Relaxed surfaces of BaTeS3 (Pnma)

Miller indices refer to the conventional cell with roughly a = 7.6 Å, b = 7.0 Å, c = 11.1 Å. A slab's termination, or an adsorbate's site, needn't be the most stable one. Unless it was free, the lattice is the bulk crystal's, which may come from another functional.

A (111) slab (20 Ba, 60 S and 20 Te atoms), relaxed in r2SCAN+rVV10 with the first 40 atoms held:
100
Lattice="10.1543 0 0 4.7106 12.0955 0 0 0 39.3805" pbc="T T F"
S 1.749 2.931 15.191
Te 8.741 3.978 15.177
Ba 4.865 1.94 15.468
Ba 7.278 7.966 15.516
S 6.698 4.699 16.158
S 10.394 8.399 16.449
S 11.677 11.795 16.587
S 4.244 6.854 17.097
S 5.445 10.282 17.166
Te 13.556 9.068 17.255
Te 1.309 3.027 17.527
S 9.42 1.813 17.616
S 10.621 5.241 17.684
S 3.188 0.301 18.195
S 4.471 3.697 18.332
S 8.167 7.397 18.624
Ba 7.587 4.13 19.265
Ba 10 10.155 19.314
Te 6.124 8.117 19.605
S 13.116 9.164 19.59
S 7.193 0.811 19.79
Te 4.03 1.858 19.776
Ba 2.567 5.845 20.115
Ba 4.865 11.916 20.067
S 1.987 2.579 20.757
S 5.684 6.279 21.048
S 6.966 9.675 21.186
S 9.688 4.734 21.696
S 10.889 8.162 21.765
Te 8.846 6.948 21.854
Te 6.752 0.907 22.125
S 9.42 11.789 22.215
S 5.91 3.121 22.283
S 13.342 10.276 22.794
S 9.914 1.577 22.931
S 3.456 5.277 23.222
Ba 2.876 2.01 23.864
Ba 5.289 8.035 23.913
Te 11.568 5.997 24.204
S 8.405 7.044 24.189
Te 8.215 1.106 7.986
S 10.05 2.547 8.091
S 13.741 11.006 8.221
S 2.284 4.41 9.097
S 3.546 7.983 9.058
S 7.479 11.554 9.477
S 7.392 1.305 10.216
Te 0.703 0.293 10.318
Ba 6.388 8.461 10.347
Ba 4.317 2.317 10.379
Te 3.148 6.121 10.443
S 6.544 5.162 10.515
Ba 9.651 3.996 10.935
Ba 12.002 10.05 10.905
S 11.312 6.839 11.515
S 4.826 10.652 11.888
S 1.545 1.79 12.036
S 8.89 8.987 12.404
S 5.428 0.299 12.627
Te 8.076 11.202 12.682
Te 6.077 5.196 12.865
S 4.041 3.985 13.053
S 5.169 7.382 13.122
S 7.909 2.441 13.561
S 9.201 5.825 13.76
S 12.882 9.517 14.021
Ba 12.299 6.276 14.624
Ba 10.006 0.202 14.738
Te 10.836 10.232 15.008
S 7.678 11.247 15.03
S 7.187 10.824 24.35
Te 14.183 11.839 24.373
Ba 10.303 9.773 24.642
Ba 8.01 3.7 24.757
S 7.426 0.458 25.36
S 11.108 4.15 25.62
S 12.4 7.534 25.819
S 4.985 2.593 26.259
S 6.114 5.99 26.328
Te 4.077 4.78 26.515
Te 6.789 10.869 26.698
S 4.726 9.676 26.753
S 1.264 0.988 26.976
S 8.61 8.186 27.344
S 10.038 11.419 27.493
S 8.997 3.137 27.866
Ba 10.658 5.98 28.446
Ba 13.017 12.021 28.475
Te 7.006 3.854 28.938
S 3.61 4.813 28.865
Ba 3.766 1.515 29.033
Ba 5.837 7.659 29.002
Te 9.452 9.683 29.062
S 12.916 8.67 29.164
S 7.386 10.517 29.904
S 6.608 1.993 30.323
S 7.87 5.565 30.284
S 11.279 11.065 31.16
S 10.259 7.428 31.29
Te 12.094 8.869 31.394
